Relaxed point defects in Sc2W3O12 (Pbcn)

Each is one defect in a periodic cell, named by the atoms that it adds and removes. Nearby atoms may have rearranged, and its site needn't be the most stable one. Unless it was free, the lattice is the bulk crystal's, which may come from another functional.

O in place of one Sc atom (O49Sc7W12, charge -3), loosely relaxed in r2SCAN:
68
Lattice="0 9.6213 0 0 0 9.7176 13.3645 0 0" pbc="T T T"
O 10.027 3.208 0.144
O 9.957 7.938 0.113
Sc 5.05 7.153 0.25
O 2.011 4.039 0.46
O 7.116 7.845 0.67
O 8.548 0.737 0.887
O 12.769 3.174 0.926
O 7.378 3.51 1.132
O 11.378 5.683 1.13
O 12.745 8.506 1.102
W 8.66 8.592 1.119
W 11.254 3.891 1.29
O 5.538 5.648 1.727
O 2.127 4.431 1.828
O 4.438 8.303 1.916
O 1.447 0.664 2.24
W 6.732 4.547 2.422
W 0.08 9.291 2.576
O 8.992 8.268 2.848
O 10.872 3.45 2.992
O 8.041 5.527 3.151
O 12.191 0.685 3.404
W 1.854 3.914 3.56
W 4.777 8.556 3.639
O 5.96 3.555 3.677
O 0.631 7.999 3.679
O 4.958 0.678 3.946
O 0.304 3.141 3.935
O 6.324 7.762 4.035
O 3.2 2.947 4.236
O 1.909 5.446 4.419
Sc 11.754 2.353 4.538
Sc 8.324 7.153 4.47
O 3.485 7.875 4.648
O 9.773 1.672 4.916
O 10.184 6.591 5.127
Sc 4.981 2.37 5.164
Sc 1.593 7.29 5.438
O 6.987 1.742 5.668
O 8.43 8.845 5.705
O 11.45 4.066 5.763
O 13.008 6.495 5.848
W 8.558 0.978 6
O 7.469 5.983 5.97
W 11.419 5.793 6.166
O 1.165 9.125 6.227
O 12.336 1.422 6.264
O 5.362 4.03 6.426
O 4.288 1.352 6.777
W 6.668 4.969 7.192
O 2.214 6.649 7.214
W 13.269 0.243 7.278
O 9.04 1.244 7.694
O 2.003 4.037 7.76
O 7.88 3.88 7.898
O 11.003 5.988 7.882
O 12.191 8.574 7.938
W 4.777 0.928 8.48
O 6.011 5.996 8.469
O 0.679 1.038 8.583
W 1.951 5.523 8.653
O 4.825 8.76 8.709
O 6.418 1.585 8.796
O 0.291 6.106 9.131
Sc 8.279 2.362 9.322
Sc 11.953 7.157 9.469
O 3.728 1.616 9.642
O 3.375 6.242 9.601

O in place of one Sc atom (O49Sc7W12, charge -2, atomic moments summing to 0.9 μB), loosely relaxed in r2SCAN:
68
Lattice="0 9.6213 0 0 0 9.7176 13.3645 0 0" pbc="T T T"
O 3.695 1.075 0.06
O 10.072 3.314 0.24
Sc 5.213 7.134 0.235
O 10.114 8.067 0.288
O 2.518 3.184 0.615
O 7.252 7.784 0.677
O 12.963 9.028 0.924
O 8.534 0.765 1.019
O 11.62 5.791 1.045
O 12.831 3.205 1.131
O 7.347 3.543 1.223
W 8.716 8.622 1.224
W 11.325 4.031 1.337
O 2.65 3.734 1.835
O 5.462 5.669 1.787
O 4.633 8.432 1.774
W 0.097 0.162 2.47
W 6.615 4.529 2.511
O 1.332 1.477 2.576
O 10.844 3.724 3.043
O 8.966 8.248 2.954
O 12.005 0.824 3.239
O 7.904 5.485 3.297
O 0.652 8.383 3.415
W 1.701 3.442 3.52
W 4.756 8.562 3.544
O 5.787 3.506 3.715
O 1.71 5.203 3.833
O 4.79 0.656 4.017
O 6.267 7.785 4.078
O 0.081 3.121 4.172
O 3.356 7.746 4.269
Sc 11.537 2.452 4.589
O 2.945 2.834 4.629
Sc 8.238 7.139 4.566
Sc 1.465 7.12 4.925
O 9.638 1.673 5.018
O 10.109 6.596 5.249
Sc 4.876 2.325 5.282
O 12.983 6.302 5.57
O 6.864 1.65 5.797
O 8.361 8.812 5.804
O 11.222 4.022 5.942
W 8.457 0.938 6.125
O 12.38 1.354 6.074
O 7.404 5.966 6.068
O 1.017 8.785 6.056
W 11.396 5.773 6.183
O 5.349 3.962 6.521
O 2.407 6.482 6.62
O 4.244 1.309 6.922
W 13.29 0.168 7.082
W 6.691 4.867 7.264
O 8.944 1.175 7.825
O 7.961 3.786 7.876
O 11.247 6.106 7.92
O 12.075 8.721 7.886
O 1.797 4.251 8.191
O 0.864 0.977 8.27
W 2.046 5.945 8.3
W 4.856 0.788 8.55
O 5.182 8.632 8.546
O 6.086 5.807 8.628
O 0.539 6.71 8.931
O 6.366 1.673 8.967
Sc 8.288 2.388 9.441
O 3.413 6.365 9.414
Sc 12.051 7.416 9.464

O in place of one W atom (O49Sc8W11, charge +2), loosely relaxed in r2SCAN:
68
Lattice="0 9.6213 0 0 0 9.7176 13.3645 0 0" pbc="T T T"
O 10.254 3.044 0.095
Sc 1.757 2.566 0.181
Sc 5.233 7.261 0.298
O 13.083 2.782 0.594
O 7.22 7.875 0.637
O 10.186 7.919 0.597
O 1.327 0.052 0.683
O 8.632 0.765 0.839
O 11.76 5.384 0.86
W 11.586 3.616 1.096
O 7.523 3.567 1.234
W 8.681 8.673 1.259
O 0.322 9.323 1.283
O 5.463 5.618 1.571
O 4.525 8.425 1.892
O 2.169 3.238 2.073
W 6.683 4.618 2.401
O 11.292 3.215 2.808
O 8.674 8.564 3.03
O 7.866 5.72 3.148
O 0.074 8.209 3.356
O 5.872 3.64 3.646
W 4.62 8.686 3.645
O 13.286 9.485 3.591
O 12.045 0.252 3.773
W 1.856 3.677 3.783
O 4.786 0.804 3.931
O 1.664 5.446 3.962
O 0.369 2.847 4.301
O 6.047 7.834 4.27
O 3.1 8.076 4.398
Sc 8.065 7.271 4.555
Sc 11.717 2.407 4.679
O 3.182 3.118 4.799
O 9.908 1.547 4.919
O 10.06 6.642 4.922
Sc 1.481 7.141 5.138
Sc 5.14 2.448 5.181
O 12.872 6.52 5.507
O 7.084 1.785 5.564
O 11.275 4.122 5.68
W 11.274 5.883 5.941
O 8.401 8.841 5.888
W 8.601 0.982 6.011
O 7.474 5.979 6.027
O 0.86 8.832 6.273
O 12.399 1.423 6.443
O 5.436 3.971 6.577
O 4.429 1.292 6.803
O 2.254 6.335 6.831
W 6.675 5.028 7.291
W 13.316 0.248 7.394
O 9.012 1.385 7.686
O 10.977 6.237 7.685
O 7.921 4.064 8.115
O 5.874 6.114 8.442
O 12.221 8.91 8.418
W 4.811 1.021 8.514
O 1.104 1.083 8.519
W 1.96 5.989 8.561
O 1.873 4.213 8.78
O 4.85 8.893 8.786
O 6.395 1.711 8.894
O 0.416 6.72 9.064
Sc 8.296 2.448 9.368
Sc 11.718 7.049 9.354
O 3.584 1.789 9.582
O 3.243 6.642 9.564

O in place of one W atom (O49Sc8W11, charge -2), loosely relaxed in r2SCAN:
68
Lattice="0 9.6213 0 0 0 9.7176 13.3645 0 0" pbc="T T T"
O 9.892 7.963 0.042
O 3.521 1.753 0.078
O 10.137 3.123 0.229
Sc 5.068 7.235 0.335
Sc 1.582 2.403 0.464
O 12.973 3.129 0.635
O 7.075 7.888 0.7
O 8.544 0.764 0.932
O 11.444 5.608 0.898
W 8.636 8.617 1.12
O 7.436 3.605 1.19
W 11.449 3.856 1.187
O 12.547 8.272 1.304
O 1.215 0.7 1.576
O 5.408 5.657 1.683
O 4.428 8.381 1.942
O 2.137 3.574 2.204
W 6.608 4.573 2.436
W 13.349 9.38 2.454
O 9.014 8.222 2.812
O 11.174 3.545 2.914
O 12.115 0.844 3.154
O 7.828 5.562 3.283
O 1.598 3.649 3.432
O 0.511 2.849 3.504
O 5.782 3.51 3.572
O 1.061 5.675 3.674
O 0.801 8.511 3.747
W 4.726 8.522 3.703
O 4.684 0.607 4.143
O 6.35 7.878 4.074
Sc 11.993 2.445 4.537
Sc 8.285 7.209 4.519
O 3.509 7.604 4.605
O 3.034 3.003 4.938
O 10.135 6.399 4.991
Sc 1.519 6.902 4.971
O 10.065 1.852 5.118
Sc 4.733 2.498 5.176
O 7.188 1.777 5.518
O 8.673 8.932 5.622
O 11.865 4.132 5.747
O 12.871 6.862 5.763
W 8.713 1.064 5.994
O 12.816 1.232 5.994
W 11.465 5.852 6.05
O 7.49 6.173 6.14
O 5.501 4.084 6.492
O 1.412 8.774 6.619
O 2.178 5.913 6.788
O 4.38 1.412 7.012
W 0.197 0.223 7.285
W 6.709 5.071 7.302
O 8.92 1.283 7.764
O 11.023 6.089 7.764
O 7.948 4.013 8.04
O 12.299 8.849 8.097
O 0.957 1.271 8.512
W 1.931 5.766 8.53
O 5.897 6.027 8.565
W 4.743 1.055 8.692
O 4.85 8.903 8.849
O 0.327 6.419 8.946
O 2.006 4.047 8.98
O 6.322 1.774 9.082
Sc 8.272 2.432 9.386
O 3.194 6.638 9.443
Sc 11.819 7.251 9.36

O in place of one W atom (O49Sc8W11, charge -4), loosely relaxed in r2SCAN:
68
Lattice="0 9.6213 0 0 0 9.7176 13.3645 0 0" pbc="T T T"
O 10.18 3.1 0.06
Sc 5.285 7.294 0.333
Sc 1.69 2.675 0.545
O 8.689 0.584 0.584
O 12.98 3.077 0.681
O 7.113 7.979 0.703
W 8.952 8.446 0.941
O 7.546 3.42 1.149
O 11.438 5.527 1.07
O 10.837 8.543 1.076
W 11.422 3.747 1.176
O 5.619 5.585 1.573
O 1.903 4.462 1.678
O 4.416 8.275 1.996
W 6.792 4.498 2.349
O 2.018 2.122 2.391
O 8.848 8.078 2.733
O 11.085 3.234 2.835
O 8.043 5.439 3.186
O 12.972 8.897 3.182
W 1.893 3.772 3.401
O 5.955 3.508 3.551
O 12.489 0.541 3.681
W 4.772 8.561 3.714
O 0.783 8.513 3.874
O 4.966 0.691 3.99
O 0.28 3.334 4.065
O 1.939 5.498 4.12
O 6.286 7.719 4.113
O 3.325 3.213 4.446
Sc 8.32 7.163 4.406
Sc 12.007 2.169 4.531
O 3.504 7.922 4.769
O 9.934 1.616 4.86
Sc 5 2.464 5.099
O 10.142 6.501 5.087
Sc 1.524 7.199 5.144
O 7.095 1.821 5.504
O 12.98 6.398 5.579
O 8.449 8.868 5.617
O 11.401 3.934 5.699
W 8.626 1.003 5.877
W 11.43 5.674 6.026
O 7.507 5.984 5.994
O 12.649 1.432 6.436
O 5.457 4.011 6.486
O 1.189 8.891 6.672
O 4.367 1.367 6.797
O 2.111 6.355 7.032
W 6.716 5.018 7.247
W 0.033 0.263 7.562
O 9.039 1.3 7.583
O 11.203 5.913 7.769
O 7.918 3.955 8.014
O 12.119 8.808 8.211
O 5.947 6.089 8.44
W 4.747 1.084 8.517
O 1.85 4.137 8.718
W 1.876 5.925 8.737
O 4.761 8.954 8.827
O 0.901 1.122 8.869
O 6.366 1.724 8.858
Sc 8.369 2.285 9.292
O 0.315 6.621 9.285
O 9.382 7.243 9.325
Sc 11.478 7.22 9.468
O 3.591 1.92 9.569
O 3.29 6.583 9.613

O in place of one W atom (O49Sc8W11, charge +1, atomic moments summing to 2.5 μB), loosely relaxed in r2SCAN:
68
Lattice="0 9.6213 0 0 0 9.7176 13.3645 0 0" pbc="T T T"
O 10.223 3.084 0.059
Sc 1.679 2.538 0.175
Sc 5.155 7.241 0.285
O 10.073 7.842 0.499
O 13.041 2.855 0.656
O 7.137 7.863 0.652
O 8.597 0.729 0.782
O 11.714 5.436 0.864
W 11.524 3.673 1.104
W 8.632 8.636 1.225
O 0.851 9.104 1.221
O 1.813 0.241 1.321
O 7.539 3.483 1.283
O 5.465 5.536 1.481
O 4.481 8.299 1.961
O 2.121 3.279 2.062
W 6.677 4.586 2.382
O 11.159 3.293 2.804
O 8.698 8.531 3.002
O 7.838 5.72 3.118
O 12.336 0.571 3.362
O 5.853 3.646 3.647
O 0.206 8.308 3.662
W 4.639 8.651 3.696
W 1.859 3.766 3.768
O 4.779 0.791 3.896
O 1.791 5.546 3.916
O 0.054 9.613 3.97
O 0.324 3.081 4.339
O 6.107 7.849 4.301
Sc 8.127 7.251 4.546
Sc 11.73 2.312 4.57
O 3.187 8.059 4.559
O 3.166 3.125 4.777
O 9.848 1.552 4.859
O 10.101 6.606 4.898
Sc 1.423 7.204 5.126
Sc 5.094 2.428 5.153
O 7.042 1.738 5.507
O 12.906 6.329 5.573
O 11.189 4.015 5.668
W 11.266 5.768 5.936
O 8.421 8.823 5.879
W 8.578 0.977 5.967
O 7.49 5.927 5.989
O 12.363 1.281 6.291
O 0.935 8.763 6.463
O 5.433 3.947 6.567
O 4.434 1.256 6.768
O 2.248 6.259 6.801
W 6.643 5.044 7.274
W 13.267 0.238 7.409
O 8.982 1.434 7.635
O 10.928 6.14 7.67
O 7.856 4.117 8.186
O 5.814 6.188 8.353
O 12.118 8.891 8.387
W 4.79 1.053 8.497
O 0.948 1.214 8.482
W 1.922 5.961 8.523
O 1.847 4.193 8.785
O 6.377 1.737 8.88
O 4.804 8.937 8.855
O 0.362 6.684 8.993
Sc 11.681 7.052 9.28
Sc 8.298 2.439 9.35
O 3.569 1.889 9.505
O 3.195 6.646 9.537

O in place of one W atom (O49Sc8W11, charge +3, atomic moments summing to 0.9 μB), loosely relaxed in r2SCAN:
68
Lattice="0 9.6213 0 0 0 9.7176 13.3645 0 0" pbc="T T T"
O 10.269 2.995 0.111
O 9.952 7.973 0.123
Sc 1.605 2.344 0.308
Sc 5.204 7.226 0.269
O 7.129 7.85 0.744
O 13.106 3.129 0.931
O 11.474 5.523 0.893
O 8.528 0.754 0.953
O 7.483 3.572 1.185
W 11.453 3.767 1.178
W 8.667 8.617 1.181
O 12.602 8.386 1.339
O 5.418 5.581 1.629
O 1.317 0.789 1.668
O 4.477 8.342 1.929
O 3.005 2.747 2.438
W 6.601 4.509 2.407
W 0.118 9.396 2.499
O 11.049 3.463 2.899
O 9.042 8.24 2.886
O 12.341 0.879 3.31
O 2.606 3.573 3.34
O 7.782 5.516 3.272
O 0.064 4.532 3.465
O 0.168 5.725 3.524
O 5.758 3.41 3.558
O 0.955 8.368 3.694
W 4.747 8.571 3.66
O 4.545 0.674 4.05
O 6.388 8.041 4.065
Sc 11.436 2.251 4.531
O 3.148 3.47 4.509
Sc 8.238 7.149 4.485
O 3.565 7.591 4.615
O 9.651 1.618 4.964
O 10.19 6.396 5.016
Sc 5.159 2.289 5.203
O 13.131 6.475 5.291
Sc 1.746 7.473 5.4
O 6.89 1.379 5.702
O 11.668 4.009 5.66
W 11.534 5.757 5.936
O 8.633 8.679 5.859
W 8.523 0.803 6.101
O 12.435 1.273 6.078
O 7.487 6.03 6.056
O 5.5 3.95 6.408
O 1.247 8.991 6.573
O 4.249 1.405 6.86
O 2.097 6.1 6.876
W 6.699 4.982 7.249
W 13.298 0.342 7.319
O 11.409 6.148 7.646
O 8.93 1.196 7.775
O 7.944 3.955 8.004
O 12.193 8.856 8.13
W 4.735 1.026 8.54
O 0.684 1.436 8.497
O 5.884 5.986 8.468
W 1.954 5.854 8.658
O 4.893 8.89 8.744
O 6.295 1.781 8.913
O 1.995 4.128 9.105
O 0.423 6.565 9.189
Sc 8.274 2.391 9.394
O 3.249 6.666 9.528
Sc 11.814 7.248 9.488
O 3.481 1.652 9.65

O in place of one W atom (O49Sc8W11, charge -1, atomic moments summing to 2.4 μB), loosely relaxed in r2SCAN:
68
Lattice="0 9.6213 0 0 0 9.7176 13.3645 0 0" pbc="T T T"
O 9.882 7.987 0.012
O 10.176 3.008 0.173
Sc 1.532 2.371 0.389
Sc 5.075 7.237 0.352
O 12.997 3.206 0.668
O 7.076 7.875 0.727
O 11.333 5.581 0.85
O 8.517 0.755 0.961
W 8.642 8.609 1.125
W 11.411 3.833 1.153
O 7.477 3.57 1.287
O 12.481 8.165 1.318
O 1.055 0.645 1.43
O 5.442 5.633 1.644
O 4.439 8.339 2.006
O 2.149 3.313 2.24
W 13.254 9.342 2.411
W 6.605 4.574 2.471
O 9.053 8.203 2.809
O 11.107 3.531 2.88
O 11.961 0.736 3.116
O 7.794 5.575 3.339
O 0.394 2.542 3.438
O 1.446 3.411 3.396
O 5.707 3.555 3.612
O 1.517 6.037 3.566
O 0.775 8.535 3.714
W 4.796 8.643 3.729
O 4.799 0.773 3.995
O 6.405 7.989 4.126
Sc 11.844 2.372 4.464
Sc 8.335 7.227 4.528
O 3.582 7.886 4.778
O 10.207 6.413 4.924
O 9.924 1.904 5.104
Sc 1.623 7.21 5.133
Sc 4.99 2.455 5.239
O 3.106 2.985 5.363
O 7.073 1.675 5.606
O 11.894 4.103 5.624
O 12.957 6.8 5.68
O 8.73 8.922 5.671
W 8.662 1.046 6.038
O 12.623 1.174 5.961
W 11.524 5.822 5.969
O 7.608 6.207 6.198
O 5.67 4.063 6.475
O 1.356 8.864 6.572
O 2.213 6.035 6.8
O 4.418 1.366 6.956
W 0.078 0.252 7.253
W 6.794 5.111 7.344
O 11.088 6.047 7.684
O 8.904 1.286 7.793
O 12.261 8.825 8.095
O 7.996 4.074 8.161
O 0.8 1.387 8.414
W 1.944 5.792 8.543
O 5.887 6.056 8.548
W 4.746 1.033 8.66
O 4.885 8.893 8.845
O 2.015 4.063 8.961
O 0.335 6.427 8.954
O 6.291 1.8 9.088
Sc 11.773 7.196 9.329
Sc 8.26 2.42 9.44
O 3.186 6.646 9.493
O 3.452 1.669 9.708

O in place of one W atom (O49Sc8W11, charge -3, atomic moments summing to 0.9 μB), loosely relaxed in r2SCAN:
68
Lattice="0 9.6213 0 0 0 9.7176 13.3645 0 0" pbc="T T T"
O 10.208 3.08 0.024
Sc 5.33 7.292 0.317
O 8.735 0.593 0.591
Sc 1.709 2.65 0.558
O 13 3.05 0.68
O 7.146 7.985 0.688
O 11.469 5.5 1.032
W 8.979 8.457 0.967
W 11.437 3.722 1.147
O 10.867 8.526 1.144
O 7.557 3.418 1.155
O 5.616 5.58 1.558
O 1.981 4.408 1.714
O 4.443 8.317 1.952
W 6.777 4.488 2.345
O 1.946 2.051 2.421
O 11.089 3.2 2.813
O 8.823 8.106 2.764
O 8.01 5.433 3.198
O 12.467 0.579 3.392
W 1.894 3.696 3.405
O 5.916 3.492 3.53
W 4.74 8.574 3.682
O 12.808 8.93 3.788
O 0.768 8.784 3.931
O 4.978 0.69 3.978
O 0.259 3.332 4.098
O 1.926 5.469 4.117
O 6.197 7.673 4.151
Sc 8.263 7.17 4.405
Sc 11.957 2.29 4.545
O 3.298 3.164 4.468
O 3.367 7.989 4.649
O 9.968 1.59 4.879
Sc 5.03 2.452 5.107
O 10.12 6.534 5.074
Sc 1.577 7.063 5.209
O 7.113 1.837 5.502
O 12.962 6.462 5.471
O 8.415 8.865 5.623
O 11.383 3.976 5.685
W 8.63 0.994 5.88
W 11.425 5.731 5.984
O 7.513 5.982 6.002
O 12.668 1.344 6.283
O 5.46 4.006 6.475
O 1.186 8.808 6.657
O 4.377 1.37 6.801
O 2.167 6.294 7.02
W 6.718 5.009 7.245
W 0.056 0.254 7.501
O 9.034 1.282 7.587
O 11.25 5.996 7.721
O 7.922 3.953 8.019
O 12.15 8.85 8.228
O 5.943 6.08 8.432
W 4.751 1.067 8.522
W 1.903 5.925 8.748
O 0.92 1.178 8.763
O 1.85 4.141 8.778
O 4.764 8.934 8.806
O 6.369 1.704 8.87
Sc 8.365 2.284 9.296
O 0.361 6.646 9.295
O 9.416 7.269 9.336
Sc 11.486 7.241 9.489
O 3.591 1.886 9.592
O 3.309 6.571 9.622

Sc in place of one O atom (O47Sc9W12, charge +1), loosely relaxed in r2SCAN:
68
Lattice="0 9.6213 0 0 0 9.7176 13.3645 0 0" pbc="T T T"
O 3.589 1.793 0.01
O 10.197 2.973 0.275
Sc 5.064 7.307 0.271
Sc 1.613 2.266 0.535
O 13.098 3.14 0.495
O 7.007 7.945 0.617
O 8.482 0.785 0.736
O 11.395 5.481 0.952
W 8.583 8.656 1.022
O 7.461 3.62 1.112
O 1.043 0.429 1.178
W 11.543 3.725 1.165
O 5.453 5.698 1.515
O 12.213 8.217 1.487
O 4.4 8.431 1.922
W 6.656 4.657 2.311
O 2.098 2.778 2.399
W 0.029 9.191 2.379
O 8.944 8.347 2.736
O 11.544 3.355 2.904
O 7.845 5.686 3.138
O 1.05 8.101 3.345
O 12.565 0.748 3.423
O 5.782 3.648 3.489
W 4.717 8.688 3.66
O 4.601 0.807 4.048
O 6.341 8.089 4.026
W 2.032 3.536 4.07
O 2.107 5.28 4.325
Sc 8.274 7.305 4.442
Sc 12.005 2.34 4.712
O 3.546 7.81 4.675
O 9.928 1.872 4.88
Sc 4.976 2.593 5.009
O 10.113 6.491 4.974
Sc 1.631 7.147 5.08
O 0.798 2.628 5.32
O 7.003 1.835 5.439
O 12.979 6.597 5.405
O 8.583 9.016 5.597
O 11.614 4.089 5.757
W 8.608 1.16 5.85
W 11.46 5.851 5.946
O 7.389 6.172 5.979
O 1.104 8.887 6.192
O 12.154 1.035 6.354
O 5.35 4.114 6.411
Sc 2.161 2.69 6.833
O 4.017 1.662 6.899
O 2.106 6.333 6.996
W 6.587 5.152 7.188
W 0.038 0.183 7.273
O 8.922 1.48 7.577
O 11.217 6.221 7.672
O 7.802 4.139 8.009
O 1.125 1.378 8.148
O 5.756 6.185 8.372
O 12.577 8.736 8.417
W 4.694 1.117 8.526
O 2.039 3.925 8.574
W 1.905 5.764 8.65
O 4.709 8.974 8.692
O 6.302 1.776 8.788
Sc 8.295 2.501 9.279
O 0.326 6.252 9.259
Sc 11.717 7.137 9.48
O 3.15 6.482 9.676
O 9.83 7.924 9.694

Sc in place of one O atom (O47Sc9W12, charge +3), loosely relaxed in r2SCAN:
68
Lattice="0 9.6213 0 0 0 9.7176 13.3645 0 0" pbc="T T T"
O 9.803 7.942 0.04
O 10.229 3.052 0.059
Sc 5.115 7.212 0.344
Sc 1.562 2.381 0.529
O 13.089 3.22 0.61
O 6.998 7.968 0.7
O 8.526 0.8 0.856
O 11.363 5.563 0.877
O 7.505 3.588 1.095
W 11.458 3.812 1.087
W 8.58 8.662 1.123
O 1.107 0.568 1.221
O 12.263 8.345 1.385
O 5.437 5.57 1.571
O 4.391 8.322 1.973
O 2.244 3.043 2.326
W 6.715 4.591 2.324
W 0.01 9.316 2.349
O 11.195 3.411 2.803
O 8.927 8.328 2.838
O 7.907 5.67 3.058
O 12.484 0.899 3.326
O 0.984 8.255 3.383
O 5.994 3.561 3.602
W 4.711 8.682 3.682
O 4.602 0.84 3.928
W 2.202 3.69 3.996
O 6.325 8.085 4.094
O 2.207 5.427 4.174
Sc 11.505 2.307 4.522
Sc 8.222 7.183 4.474
O 3.519 7.889 4.741
O 9.649 1.696 4.849
Sc 5.185 2.44 5.028
O 10.083 6.42 5.013
Sc 1.594 7.251 5.081
O 12.977 6.574 5.287
O 1.67 2.789 5.475
O 11.658 4.025 5.628
O 6.871 1.542 5.712
O 8.545 8.782 5.796
W 11.495 5.796 5.887
O 7.209 5.928 5.884
W 8.519 0.915 6.004
O 12.273 1.224 6.153
O 1.07 8.958 6.243
O 5.102 3.941 6.545
O 4.147 1.416 6.788
O 2.056 6.351 6.964
W 0.004 0.344 7.221
W 6.454 4.993 7.187
Sc 2.551 2.697 7.272
O 11.331 6.182 7.619
O 8.986 1.294 7.666
O 7.689 3.95 7.923
O 1.094 1.547 8.125
O 12.427 8.941 8.302
O 5.79 6.08 8.418
W 4.755 0.983 8.476
O 2.025 4.045 8.71
W 1.873 5.896 8.657
O 6.344 1.612 8.838
O 4.679 8.88 8.783
O 3.487 1.918 9.349
Sc 8.315 2.43 9.301
O 0.327 6.454 9.274
Sc 11.679 7.241 9.401
O 3.15 6.613 9.625

Sc in place of one O atom (O47Sc9W12, charge +5), loosely relaxed in r2SCAN:
68
Lattice="0 9.6213 0 0 0 9.7176 13.3645 0 0" pbc="T T T"
O 3.537 1.952 0.226
Sc 5.003 7.336 0.187
O 10.017 3.12 0.343
O 12.935 3.058 0.447
Sc 1.468 2.333 0.465
O 6.941 7.915 0.493
O 11.493 5.546 0.799
O 8.417 0.718 0.958
W 8.505 8.561 1.043
W 11.448 3.806 1.128
O 12.367 8.371 1.225
O 7.167 3.378 1.407
O 5.412 5.635 1.426
O 1.08 0.722 1.525
O 4.473 8.352 1.981
O 2.161 3.46 2.097
W 6.327 4.532 2.42
W 13.298 9.29 2.412
O 8.794 8.055 2.724
O 11.433 3.468 2.894
O 7.478 5.431 3.375
O 0.906 8.216 3.428
O 12.28 0.708 3.454
O 4.91 3.735 3.516
W 3.021 3.993 3.525
W 4.764 8.739 3.694
O 2.525 5.625 3.805
O 4.698 0.909 4.004
O 6.322 8.066 4.188
Sc 8.266 7.159 4.519
Sc 11.659 2.336 4.576
O 3.509 8.007 4.715
O 10.175 6.362 4.823
O 2.535 3.05 4.961
Sc 1.649 7.187 5.018
O 9.922 1.652 5.227
O 13.073 6.468 5.271
Sc 5.173 2.271 5.419
O 6.99 1.575 5.689
O 11.735 3.999 5.738
W 11.525 5.784 5.827
O 8.625 8.774 5.815
O 13.289 1.607 6.108
O 7.587 6.023 6.133
W 8.596 0.882 6.151
O 5.45 4.065 6.306
O 1.138 8.646 6.444
O 2.242 6.067 6.742
Sc 1.889 2.605 6.877
O 3.829 1.774 7.029
W 0.158 0.209 7.27
W 6.618 5.077 7.266
O 11.255 6.263 7.515
O 8.842 1.191 7.871
O 12.164 9.073 8.073
O 7.666 3.995 8.215
O 1.327 1.155 8.33
O 5.706 6.17 8.323
O 1.776 3.842 8.443
W 1.869 5.734 8.436
W 4.504 1.171 8.691
O 4.411 9.038 8.82
O 6.166 1.674 8.87
O 0.359 6.507 8.877
Sc 11.653 7.24 9.31
Sc 8.176 2.378 9.483
O 3.128 6.359 9.494
O 9.794 7.925 9.701

Sc in place of one O atom (O47Sc9W12, charge -1), loosely relaxed in r2SCAN:
68
Lattice="0 9.6213 0 0 0 9.7176 13.3645 0 0" pbc="T T T"
O 9.801 7.885 0.029
O 10.173 3.102 0.058
O 3.125 6.576 0.106
Sc 5.067 7.234 0.324
Sc 1.687 2.506 0.371
O 13.026 3.112 0.642
O 7 7.999 0.683
O 8.633 0.774 0.89
O 11.461 5.566 0.886
W 11.452 3.801 1.088
W 8.603 8.632 1.111
O 7.475 3.491 1.245
O 1.387 0.636 1.337
O 12.387 8.302 1.366
O 5.527 5.64 1.579
O 4.36 8.325 1.964
O 2.225 3.399 2.121
W 0.187 9.349 2.251
W 6.643 4.539 2.428
O 11.148 3.437 2.801
O 8.973 8.236 2.806
O 12.722 0.983 3.345
O 7.852 5.534 3.29
O 5.683 3.577 3.559
O 1.141 8.582 3.674
W 4.775 8.621 3.666
O 4.81 0.754 3.902
W 2.044 3.662 3.876
O 6.375 7.937 4.001
Sc 11.849 2.465 4.513
O 1.711 5.313 4.501
Sc 8.254 7.199 4.512
Sc 1.023 0.866 4.826
O 3.593 7.858 4.759
O 9.947 1.777 4.969
O 2.598 2.099 4.976
O 10.137 6.523 5.03
Sc 4.639 2.499 5.065
Sc 1.662 7.248 5.247
O 7.054 1.836 5.461
O 11.81 4.214 5.623
O 12.959 6.87 5.581
O 8.495 8.941 5.641
W 8.578 1.087 5.916
W 11.512 5.928 5.993
O 12.724 1.395 6.055
O 7.376 6.082 6.06
O 5.276 4.061 6.404
O 1.287 8.987 6.402
O 4.476 1.332 6.838
O 2.338 6.364 7.032
W 6.508 5.047 7.221
W 0.033 0.305 7.418
O 8.887 1.38 7.653
O 11.162 6.088 7.729
O 7.692 4.009 8.059
O 12.154 8.831 8.106
O 5.69 6.078 8.421
W 4.763 0.993 8.548
O 0.895 1.359 8.529
W 1.932 5.909 8.691
O 1.92 4.133 8.831
O 4.683 8.851 8.795
O 6.373 1.586 9.005
O 0.335 6.573 9.095
Sc 8.251 2.426 9.348
Sc 11.735 7.247 9.406
O 3.569 1.844 9.561
